Relaxed structures from a DFT study of Al on Cu's site at the 1/2⟨110⟩ edge dislocation in Cu (Fm-3m)

They can include metastable forms and reference structures, such as a clean host or a free molecule. Learned potentials proposed many of the starting structures, and made any amorphous part.

The defect in the dipole's cell (AlCu743), relaxed in PBEsol with the first 504 atoms held:
744
Lattice="39.2928 0 0 0.0652 24.6673 2.1821 0 0 8.7284" pbc="T T T"
Cu 5.089 1.185 0.643
Cu 7.713 1.241 0.63
Cu 12.999 1.242 0.629
Cu 15.63 1.194 0.639
Cu 10.354 1.254 0.627
Cu 18.799 7.198 0.646
Cu 26.096 0.787 0.714
Cu 28.706 0.751 0.716
Cu 23.487 0.863 0.704
Cu 20.872 0.974 0.684
Cu 2.47 1.083 0.664
Cu 18.251 1.096 0.66
Cu 4.413 7.314 0.707
Cu 16.393 7.328 0.745
Cu 6.801 7.376 0.841
Cu 14.007 7.36 0.882
Cu 9.194 7.347 0.952
Cu 11.606 7.337 0.968
Cu 11.69 3.262 1.247
Cu 1.09 3.043 1.344
Cu 19.637 3.057 1.338
Cu 3.714 3.163 1.313
Cu 6.355 3.248 1.277
Cu 14.358 3.248 1.267
Cu 17.007 3.177 1.303
Cu 9.016 3.266 1.251
Cu 25.071 9.005 1.345
Cu 27.552 8.967 1.328
Cu 27.433 2.8 1.384
Cu 30.016 2.782 1.385
Cu 32.599 2.797 1.386
Cu 35.184 2.846 1.381
Cu 22.25 2.94 1.364
Cu 24.846 2.852 1.379
Cu 37.776 2.931 1.367
Cu 22.6 9.085 1.366
Cu 20.147 9.207 1.397
Cu 3.089 9.328 1.43
Cu 17.708 9.346 1.448
Cu 22.742 15.31 1.433
Cu 5.526 9.432 1.498
Cu 15.269 9.433 1.52
Cu 20.303 15.45 1.482
Cu 15.375 15.643 1.532
Cu 17.848 15.568 1.511
Cu 7.921 15.679 1.546
Cu 12.893 15.679 1.548
Cu 10.399 9.442 1.607
Cu 12.832 9.444 1.587
Cu 7.966 9.455 1.571
Cu 10.407 15.689 1.554
Cu 10.356 5.27 1.825
Cu 13.034 5.269 1.841
Cu 4.961 5.233 1.935
Cu 15.742 5.24 1.909
Cu 7.671 5.276 1.856
Cu 21.044 5.02 2.031
Cu 38.989 5.01 2.039
Cu 2.3 5.124 2.001
Cu 18.425 5.138 1.986
Cu 28.745 4.833 2.072
Cu 31.298 4.831 2.073
Cu 23.625 4.925 2.056
Cu 26.189 4.862 2.068
Cu 33.853 4.858 2.071
Cu 36.414 4.918 2.061
Cu 23.883 11.112 2.106
Cu 26.346 11.054 2.075
Cu 21.429 11.22 2.137
Cu 24.061 17.325 2.143
Cu 18.982 11.357 2.171
Cu 4.266 11.46 2.203
Cu 6.72 11.522 2.248
Cu 16.533 11.468 2.212
Cu 21.652 17.459 2.234
Cu 24.803 23.457 2.235
Cu 22.181 23.559 2.213
Cu 19.561 23.681 2.189
Cu 3.9 23.779 2.171
Cu 16.947 23.789 2.17
Cu 6.506 23.856 2.16
Cu 9.114 23.892 2.158
Cu 11.727 23.894 2.159
Cu 14.338 23.862 2.16
Cu 9.175 11.532 2.286
Cu 11.625 11.528 2.291
Cu 14.078 11.518 2.26
Cu 19.193 17.585 2.266
Cu 6.636 17.729 2.274
Cu 14.188 17.732 2.275
Cu 16.699 17.677 2.273
Cu 9.154 17.755 2.276
Cu 11.671 17.755 2.277
Cu 3.779 1.138 2.835
Cu 6.399 1.22 2.817
Cu 14.316 1.224 2.814
Cu 16.941 1.15 2.831
Cu 9.031 1.251 2.81
Cu 11.678 1.251 2.809
Cu 24.998 6.94 2.784
Cu 27.512 6.899 2.781
Cu 30.03 6.886 2.78
Cu 32.547 6.896 2.782
Cu 35.064 6.934 2.784
Cu 22.495 7.017 2.787
Cu 37.572 7.008 2.784
Cu 0.765 7.115 2.794
Cu 20.02 7.13 2.805
Cu 3.209 7.248 2.841
Cu 25.143 13.148 2.826
Cu 24.791 0.82 2.893
Cu 27.4 0.765 2.898
Cu 22.18 0.915 2.877
Cu 1.16 1.023 2.858
Cu 19.562 1.036 2.854
Cu 17.591 7.269 2.869
Cu 22.69 13.235 2.871
Cu 20.244 13.369 2.907
Cu 17.794 13.494 2.938
Cu 5.608 7.36 2.953
Cu 15.2 7.36 2.996
Cu 5.47 13.57 2.965
Cu 7.936 13.607 2.993
Cu 10.403 13.612 3.007
Cu 12.869 13.604 2.997
Cu 15.334 13.572 2.97
Cu 20.692 19.578 3.042
Cu 18.099 19.684 3.009
Cu 7.864 19.8 2.985
Cu 10.417 19.815 2.985
Cu 12.971 19.803 2.987
Cu 15.529 19.76 2.993
Cu 12.81 7.347 3.118
Cu 7.995 7.365 3.088
Cu 23.334 19.458 3.099
Cu 10.399 7.336 3.155
Cu 7.683 3.263 3.444
Cu 10.353 3.264 3.428
Cu 13.026 3.259 3.437
Cu 20.946 2.996 3.534
Cu 39.077 2.984 3.539
Cu 2.4 3.104 3.512
Cu 18.324 3.12 3.504
Cu 5.032 3.214 3.477
Cu 15.685 3.222 3.467
Cu 23.833 9.04 3.537
Cu 26.311 8.982 3.518
Cu 28.795 8.958 3.506
Cu 26.14 2.821 3.565
Cu 28.725 2.787 3.567
Cu 31.308 2.786 3.568
Cu 33.891 2.817 3.567
Cu 23.549 2.892 3.555
Cu 36.479 2.884 3.558
Cu 21.371 9.142 3.562
Cu 1.87 9.259 3.587
Cu 18.926 9.278 3.602
Cu 4.307 9.389 3.643
Cu 23.96 15.253 3.582
Cu 21.523 15.38 3.643
Cu 14.05 9.445 3.74
Cu 16.489 9.4 3.664
Cu 6.747 9.452 3.719
Cu 19.077 15.513 3.68
Cu 16.613 15.611 3.704
Cu 6.678 15.664 3.721
Cu 9.164 15.687 3.733
Cu 11.65 15.686 3.735
Cu 14.135 15.665 3.723
Cu 22.108 21.536 3.732
Cu 19.487 21.659 3.703
Cu 6.545 21.821 3.673
Cu 14.296 21.827 3.674
Cu 16.885 21.76 3.683
Cu 9.128 21.856 3.671
Cu 11.711 21.858 3.672
Cu 9.183 9.448 3.778
Cu 11.615 9.441 3.786
Cu 24.745 21.429 3.769
Cu 9.018 5.274 4.016
Cu 11.693 5.269 4.009
Cu 17.093 5.196 4.133
Cu 6.315 5.265 4.074
Cu 14.385 5.262 4.051
Cu 24.909 4.889 4.246
Cu 35.132 4.884 4.25
Cu 22.338 4.968 4.228
Cu 37.699 4.961 4.234
Cu 0.993 5.065 4.204
Cu 19.741 5.077 4.194
Cu 3.622 5.183 4.154
Cu 27.468 4.844 4.253
Cu 30.021 4.828 4.255
Cu 32.575 4.841 4.255
Cu 25.114 11.077 4.273
Cu 22.654 11.16 4.304
Cu 20.205 11.288 4.336
Cu 5.203 23.822 4.347
Cu 15.642 23.831 4.346
Cu 7.809 23.879 4.34
Cu 10.42 23.897 4.341
Cu 13.033 23.882 4.341
Cu 17.758 11.419 4.373
Cu 5.492 11.499 4.407
Cu 15.305 11.501 4.418
Cu 22.862 17.388 4.38
Cu 20.428 17.526 4.438
Cu 26.115 23.425 4.424
Cu 23.492 23.503 4.407
Cu 20.87 23.62 4.383
Cu 18.253 23.739 4.361
Cu 7.948 11.531 4.452
Cu 10.4 11.53 4.475
Cu 12.851 11.526 4.461
Cu 17.949 17.636 4.453
Cu 7.895 17.745 4.457
Cu 12.93 17.747 4.459
Cu 15.445 17.709 4.456
Cu 10.413 17.758 4.459
Cu 20.872 0.974 5.048
Cu 2.47 1.083 5.029
Cu 18.251 1.096 5.024
Cu 5.089 1.185 5.007
Cu 7.713 1.241 4.994
Cu 12.999 1.242 4.993
Cu 15.63 1.194 5.003
Cu 10.354 1.254 4.991
Cu 26.254 6.915 4.964
Cu 28.771 6.889 4.962
Cu 31.288 6.888 4.963
Cu 33.806 6.911 4.966
Cu 23.744 6.974 4.967
Cu 36.32 6.966 4.966
Cu 21.253 7.069 4.975
Cu 38.819 7.058 4.969
Cu 1.993 7.179 4.992
Cu 18.799 7.198 5.011
Cu 23.916 13.183 5.031
Cu 26.096 0.787 5.079
Cu 28.706 0.751 5.08
Cu 23.487 0.863 5.068
Cu 4.413 7.314 5.071
Cu 16.393 7.328 5.109
Cu 21.467 13.3 5.072
Cu 19.02 13.436 5.105
Cu 16.565 13.54 5.136
Cu 6.801 7.376 5.206
Cu 14.007 7.36 5.246
Cu 6.703 13.594 5.162
Cu 9.17 13.612 5.185
Cu 11.636 13.61 5.187
Cu 14.101 13.593 5.167
Cu 22.005 19.517 5.248
Cu 19.391 19.634 5.205
Cu 16.812 19.727 5.182
Cu 6.586 19.781 5.169
Cu 9.141 19.811 5.166
Cu 11.694 19.812 5.167
Cu 14.249 19.785 5.171
Cu 9.194 7.347 5.316
Cu 11.606 7.337 5.332
Cu 24.681 19.411 5.322
Cu 6.355 3.248 5.641
Cu 14.358 3.248 5.632
Cu 9.016 3.266 5.615
Cu 11.69 3.262 5.612
Cu 27.433 2.8 5.749
Cu 35.184 2.846 5.746
Cu 22.25 2.94 5.728
Cu 24.846 2.852 5.743
Cu 37.776 2.931 5.731
Cu 1.09 3.043 5.708
Cu 19.637 3.057 5.702
Cu 3.714 3.163 5.677
Cu 17.007 3.177 5.668
Cu 25.071 9.005 5.709
Cu 27.552 8.967 5.693
Cu 22.6 9.085 5.73
Cu 30.016 2.782 5.75
Cu 32.599 2.797 5.75
Cu 20.147 9.207 5.761
Cu 3.089 9.328 5.794
Cu 17.708 9.346 5.812
Cu 22.742 15.31 5.798
Cu 20.303 15.45 5.846
Cu 5.526 9.432 5.862
Cu 15.269 9.433 5.884
Cu 7.966 9.455 5.936
Cu 15.375 15.643 5.896
Cu 17.848 15.568 5.875
Cu 7.921 15.679 5.91
Cu 10.407 15.689 5.918
Cu 12.893 15.679 5.912
Cu 23.424 21.477 5.933
Cu 20.795 21.598 5.898
Cu 18.184 21.713 5.874
Cu 5.251 21.791 5.859
Cu 7.837 21.843 5.854
Cu 13.003 21.847 5.855
Cu 15.589 21.798 5.86
Cu 10.42 21.861 5.854
Cu 10.399 9.442 5.971
Cu 12.832 9.444 5.951
Cu 7.671 5.276 6.22
Cu 10.356 5.27 6.189
Cu 13.034 5.268 6.205
Cu 18.425 5.138 6.35
Cu 4.961 5.233 6.299
Cu 15.742 5.24 6.273
Cu 28.745 4.833 6.436
Cu 31.298 4.831 6.437
Cu 23.625 4.925 6.421
Cu 26.189 4.862 6.432
Cu 33.853 4.858 6.435
Cu 36.414 4.918 6.425
Cu 21.044 5.02 6.395
Cu 38.989 5.01 6.403
Cu 2.3 5.124 6.365
Cu 26.346 11.054 6.439
Cu 23.883 11.112 6.471
Cu 21.429 11.22 6.501
Cu 18.982 11.357 6.535
Cu 24.061 17.325 6.507
Cu 3.9 23.779 6.536
Cu 16.947 23.789 6.534
Cu 6.506 23.856 6.524
Cu 9.114 23.892 6.523
Cu 11.727 23.894 6.523
Cu 14.338 23.862 6.525
Cu 4.266 11.46 6.567
Cu 6.72 11.522 6.612
Cu 9.175 11.532 6.65
Cu 14.078 11.518 6.624
Cu 16.533 11.468 6.577
Cu 21.652 17.459 6.599
Cu 19.193 17.585 6.631
Cu 6.636 17.729 6.638
Cu 14.188 17.732 6.639
Cu 16.699 17.677 6.637
Cu 9.154 17.755 6.641
Cu 11.671 17.755 6.642
Cu 24.803 23.457 6.599
Cu 22.181 23.559 6.577
Cu 19.561 23.681 6.553
Cu 11.625 11.528 6.655
Cu 24.998 6.94 7.148
Cu 27.512 6.899 7.145
Cu 30.03 6.886 7.144
Cu 32.547 6.896 7.146
Cu 35.064 6.934 7.148
Cu 37.572 7.008 7.148
Cu 22.18 0.915 7.241
Cu 1.16 1.023 7.222
Cu 19.562 1.036 7.218
Cu 3.779 1.138 7.199
Cu 6.399 1.22 7.181
Cu 14.316 1.224 7.178
Cu 16.941 1.15 7.195
Cu 9.031 1.251 7.173
Cu 11.678 1.251 7.173
Cu 22.495 7.017 7.151
Cu 0.765 7.115 7.157
Cu 20.02 7.13 7.168
Cu 3.209 7.248 7.204
Cu 17.591 7.269 7.233
Cu 25.143 13.148 7.19
Cu 22.69 13.235 7.235
Cu 24.791 0.82 7.256
Cu 27.4 0.765 7.262
Cu 5.608 7.36 7.316
Cu 20.244 13.369 7.271
Cu 17.794 13.494 7.303
Cu 5.47 13.57 7.33
Cu 15.334 13.572 7.334
Cu 7.864 19.8 7.349
Cu 10.417 19.815 7.349
Cu 15.2 7.36 7.36
Cu 7.936 13.607 7.357
Cu 10.403 13.612 7.371
Cu 12.869 13.604 7.362
Cu 20.692 19.578 7.406
Cu 18.099 19.684 7.374
Cu 12.971 19.803 7.351
Cu 15.529 19.76 7.357
Cu 10.399 7.336 7.519
Cu 12.809 7.347 7.482
Cu 7.995 7.365 7.452
Cu 23.334 19.458 7.463
Cu 5.032 3.214 7.841
Cu 15.685 3.222 7.83
Cu 7.683 3.263 7.808
Cu 10.353 3.264 7.792
Cu 13.026 3.259 7.801
Cu 26.14 2.821 7.929
Cu 28.725 2.787 7.931
Cu 31.308 2.786 7.932
Cu 33.891 2.817 7.931
Cu 23.549 2.892 7.919
Cu 36.479 2.884 7.921
Cu 20.946 2.996 7.898
Cu 39.077 2.984 7.902
Cu 2.4 3.104 7.875
Cu 18.324 3.12 7.868
Cu 23.833 9.04 7.901
Cu 26.311 8.982 7.882
Cu 28.795 8.958 7.869
Cu 21.371 9.142 7.926
Cu 23.96 15.253 7.947
Cu 1.87 9.259 7.951
Cu 18.926 9.278 7.965
Cu 4.307 9.389 8.007
Cu 16.489 9.4 8.028
Cu 21.523 15.379 8.007
Cu 19.077 15.513 8.045
Cu 6.545 21.821 8.037
Cu 14.296 21.827 8.038
Cu 16.885 21.76 8.048
Cu 9.128 21.856 8.036
Cu 11.711 21.858 8.036
Cu 9.183 9.448 8.142
Cu 14.05 9.445 8.104
Cu 6.747 9.452 8.083
Cu 16.613 15.611 8.069
Cu 6.678 15.664 8.086
Cu 9.164 15.687 8.098
Cu 11.65 15.686 8.099
Cu 14.135 15.665 8.088
Cu 24.745 21.429 8.134
Cu 22.108 21.536 8.097
Cu 19.487 21.659 8.067
Cu 11.615 9.441 8.15
Cu 6.315 5.265 8.438
Cu 9.018 5.274 8.38
Cu 11.693 5.269 8.373
Cu 14.385 5.262 8.414
Cu 3.622 5.183 8.518
Cu 17.093 5.196 8.497
Cu 27.468 4.844 8.616
Cu 30.021 4.828 8.618
Cu 32.575 4.841 8.619
Cu 24.909 4.889 8.609
Cu 35.132 4.884 8.613
Cu 22.338 4.968 8.592
Cu 37.699 4.961 8.597
Cu 0.993 5.065 8.568
Cu 19.741 5.077 8.558
Cu 25.114 11.077 8.637
Cu 22.654 11.16 8.668
Cu 20.205 11.288 8.699
Cu 17.758 11.419 8.737
Cu 22.862 17.388 8.744
Cu 20.87 23.62 8.748
Cu 18.253 23.739 8.725
Cu 5.203 23.822 8.711
Cu 15.642 23.831 8.711
Cu 7.809 23.879 8.705
Cu 10.42 23.897 8.706
Cu 13.033 23.882 8.706
Cu 5.492 11.499 8.771
Cu 7.948 11.531 8.816
Cu 10.4 11.53 8.839
Cu 12.851 11.526 8.825
Cu 15.305 11.501 8.782
Cu 20.428 17.526 8.803
Cu 17.949 17.636 8.818
Cu 7.895 17.745 8.822
Cu 12.93 17.747 8.823
Cu 15.445 17.709 8.821
Cu 10.413 17.758 8.824
Cu 26.115 23.425 8.789
Cu 23.492 23.503 8.771
Cu 26.254 6.915 9.328
Cu 28.771 6.889 9.326
Cu 31.288 6.888 9.327
Cu 33.806 6.911 9.329
Cu 23.744 6.974 9.331
Cu 36.32 6.966 9.33
Cu 21.253 7.069 9.338
Cu 38.819 7.058 9.332
Cu 1.993 7.179 9.356
Cu 23.916 13.183 9.396
Cu 21.467 13.3 9.436
Cu 19.02 13.436 9.47
Cu 16.565 13.54 9.501
Cu 6.703 13.594 9.527
Cu 9.17 13.612 9.549
Cu 14.101 13.593 9.532
Cu 16.812 19.727 9.546
Cu 6.586 19.781 9.534
Cu 9.141 19.811 9.531
Cu 11.694 19.812 9.532
Cu 14.249 19.785 9.536
Cu 11.636 13.61 9.552
Cu 22.005 19.517 9.613
Cu 19.391 19.634 9.57
Cu 24.681 19.411 9.687
Cu 18.184 21.713 10.239
Cu 5.251 21.791 10.224
Cu 7.837 21.843 10.218
Cu 13.003 21.847 10.22
Cu 15.589 21.798 10.224
Cu 10.42 21.861 10.219
Cu 23.424 21.477 10.297
Cu 20.795 21.598 10.263
Cu 31.318 0.752 0.717
Cu 33.927 0.784 0.715
Cu 36.533 0.856 0.706
Cu 39.145 0.964 0.688
Cu 30.038 8.955 1.322
Cu 32.524 8.961 1.329
Cu 35.008 8.996 1.343
Cu 37.483 9.073 1.36
Cu 0.648 9.19 1.385
Cu 25.18 15.215 1.362
Cu 34.926 15.196 1.378
Cu 37.368 15.297 1.44
Cu 0.513 15.439 1.483
Cu 2.968 15.559 1.511
Cu 5.439 15.64 1.53
Cu 28.843 17.305 1.914
Cu 31.255 17.301 1.918
Cu 26.446 17.281 2.007
Cu 33.654 17.269 2.03
Cu 28.812 11.034 2.053
Cu 31.278 11.032 2.054
Cu 33.745 11.045 2.076
Cu 36.209 11.099 2.104
Cu 38.664 11.206 2.131
Cu 1.818 11.341 2.163
Cu 36.057 17.324 2.154
Cu 38.473 17.451 2.239
Cu 27.43 23.405 2.247
Cu 30.072 23.392 2.25
Cu 32.712 23.405 2.246
Cu 35.342 23.454 2.234
Cu 37.964 23.553 2.216
Cu 1.288 23.67 2.192
Cu 1.637 17.576 2.271
Cu 4.128 17.671 2.274
Cu 27.598 13.119 2.781
Cu 30.049 13.115 2.763
Cu 32.502 13.114 2.784
Cu 34.957 13.134 2.833
Cu 30.012 0.748 2.898
Cu 32.624 0.762 2.899
Cu 35.23 0.814 2.894
Cu 37.837 0.905 2.879
Cu 37.408 13.223 2.872
Cu 0.562 13.355 2.904
Cu 3.011 13.483 2.935
Cu 0.148 19.569 3.047
Cu 2.738 19.675 3.012
Cu 5.307 19.755 2.992
Cu 36.807 19.455 3.103
Cu 26.037 19.384 3.182
Cu 28.731 19.375 3.228
Cu 31.402 19.371 3.226
Cu 34.09 19.382 3.188
Cu 31.281 8.956 3.505
Cu 33.767 8.975 3.517
Cu 36.247 9.03 3.533
Cu 26.4 15.2 3.506
Cu 28.835 15.203 3.454
Cu 31.267 15.199 3.459
Cu 33.704 15.188 3.52
Cu 38.714 9.127 3.553
Cu 36.147 15.243 3.591
Cu 38.586 15.368 3.645
Cu 1.738 15.502 3.68
Cu 4.201 15.605 3.703
Cu 38.033 21.528 3.737
Cu 1.357 21.649 3.707
Cu 3.956 21.752 3.685
Cu 27.4 21.386 3.801
Cu 30.07 21.382 3.812
Cu 32.735 21.386 3.799
Cu 35.395 21.423 3.764
Cu 27.643 17.294 4.131
Cu 30.052 17.308 4.085
Cu 32.458 17.285 4.143
Cu 27.578 11.041 4.244
Cu 30.044 11.031 4.232
Cu 32.511 11.035 4.245
Cu 34.978 11.065 4.273
Cu 37.438 11.146 4.3
Cu 0.596 11.271 4.328
Cu 25.255 17.288 4.258
Cu 34.856 17.278 4.262
Cu 3.042 11.405 4.364
Cu 37.26 17.378 4.378
Cu 0.4 17.515 4.442
Cu 28.75 23.395 4.431
Cu 31.394 23.396 4.431
Cu 34.03 23.422 4.421
Cu 36.651 23.495 4.407
Cu 39.272 23.609 4.386
Cu 2.595 23.728 4.364
Cu 2.878 17.627 4.455
Cu 5.381 17.705 4.456
Cu 28.823 13.116 4.949
Cu 26.37 13.128 4.984
Cu 31.274 13.112 4.95
Cu 33.728 13.117 4.99
Cu 36.184 13.171 5.034
Cu 31.318 0.751 5.081
Cu 33.927 0.785 5.079
Cu 36.533 0.856 5.069
Cu 39.144 0.962 5.051
Cu 38.634 13.284 5.069
Cu 1.787 13.421 5.102
Cu 4.241 13.533 5.132
Cu 1.445 19.623 5.21
Cu 4.024 19.719 5.182
Cu 35.451 19.404 5.318
Cu 38.124 19.504 5.255
Cu 27.388 19.376 5.394
Cu 30.063 19.376 5.413
Cu 32.735 19.375 5.391
Cu 30.049 15.202 5.631
Cu 30.038 8.954 5.686
Cu 32.524 8.962 5.692
Cu 35.008 8.996 5.707
Cu 37.483 9.073 5.724
Cu 0.648 9.189 5.749
Cu 25.179 15.216 5.726
Cu 27.617 15.199 5.656
Cu 32.482 15.191 5.664
Cu 34.926 15.202 5.734
Cu 37.371 15.294 5.799
Cu 0.517 15.435 5.846
Cu 2.969 15.558 5.875
Cu 5.44 15.64 5.894
Cu 36.711 21.467 5.933
Cu 39.34 21.586 5.902
Cu 2.658 21.703 5.877
Cu 26.069 21.399 5.969
Cu 28.734 21.384 5.992
Cu 31.403 21.384 5.991
Cu 34.068 21.399 5.961
Cu 28.845 17.306 6.277
Cu 31.257 17.301 6.282
Cu 28.811 11.034 6.417
Cu 31.277 11.029 6.417
Cu 33.745 11.044 6.44
Cu 26.447 17.281 6.371
Cu 33.66 17.278 6.37
Cu 36.209 11.098 6.468
Cu 38.666 11.203 6.495
Cu 1.819 11.339 6.527
Cu 36.065 17.31 6.494
Cu 38.475 17.444 6.601
Cu 1.636 17.574 6.633
Cu 4.128 17.67 6.638
Cu 27.43 23.405 6.611
Cu 30.072 23.393 6.614
Cu 32.715 23.404 6.61
Cu 35.341 23.453 6.598
Cu 37.96 23.547 6.578
Cu 1.287 23.669 6.556
Cu 27.597 13.119 7.145
Cu 30.047 13.113 7.126
Cu 32.498 13.107 7.147
Cu 37.838 0.906 7.244
Cu 34.957 13.133 7.194
Cu 37.412 13.217 7.233
Cu 30.011 0.748 7.263
Cu 32.622 0.764 7.263
Cu 35.23 0.816 7.258
Cu 0.564 13.353 7.268
Cu 3.012 13.483 7.299
Cu 0.142 19.564 7.41
Cu 2.737 19.674 7.376
Cu 5.306 19.755 7.356
Cu 26.037 19.384 7.546
Cu 34.077 19.401 7.535
Cu 36.787 19.447 7.469
Cu 28.729 19.376 7.593
Cu 31.39 19.377 7.591
Cu 28.832 15.202 7.819
Cu 31.261 15.195 7.82
Cu 31.281 8.955 7.87
Cu 33.767 8.974 7.881
Cu 36.248 9.028 7.897
Cu 38.714 9.127 7.917
Cu 26.399 15.2 7.87
Cu 33.699 15.181 7.876
Cu 36.153 15.237 7.95
Cu 38.591 15.363 8.008
Cu 1.74 15.501 8.045
Cu 3.956 21.751 8.048
Cu 4.202 15.605 8.067
Cu 35.39 21.432 8.135
Cu 38.027 21.525 8.097
Cu 1.354 21.646 8.07
Cu 27.399 21.387 8.166
Cu 30.066 21.385 8.178
Cu 32.733 21.39 8.165
Cu 30.044 17.308 8.448
Cu 27.64 17.294 8.496
Cu 32.449 17.285 8.497
Cu 27.579 11.041 8.608
Cu 30.045 11.031 8.596
Cu 32.511 11.033 8.609
Cu 34.978 11.062 8.636
Cu 25.254 17.288 8.622
Al 34.86 17.3 8.627
Cu 37.438 11.145 8.664
Cu 0.596 11.271 8.693
Cu 3.041 11.406 8.728
Cu 37.276 17.376 8.749
Cu 39.27 23.608 8.749
Cu 2.594 23.727 8.727
Cu 0.41 17.515 8.806
Cu 2.882 17.627 8.819
Cu 5.382 17.705 8.82
Cu 28.749 23.397 8.796
Cu 31.393 23.397 8.796
Cu 34.028 23.426 8.788
Cu 36.652 23.499 8.771
Cu 26.371 13.128 9.348
Cu 28.824 13.116 9.313
Cu 31.275 13.113 9.315
Cu 33.728 13.114 9.352
Cu 36.183 13.169 9.397
Cu 38.632 13.285 9.434
Cu 1.785 13.423 9.467
Cu 4.239 13.533 9.497
Cu 4.024 19.719 9.547
Cu 38.132 19.51 9.617
Cu 1.447 19.624 9.573
Cu 35.456 19.431 9.705
Cu 27.389 19.376 9.759
Cu 30.067 19.374 9.78
Cu 32.747 19.37 9.755
Cu 27.617 15.198 10.021
Cu 30.05 15.203 9.995
Cu 32.483 15.192 10.027
Cu 2.658 21.704 10.24
Cu 26.069 21.399 10.334
Cu 34.063 21.402 10.334
Cu 36.722 21.48 10.3
Cu 39.343 21.59 10.266
Cu 28.733 21.383 10.357
Cu 31.404 21.381 10.355
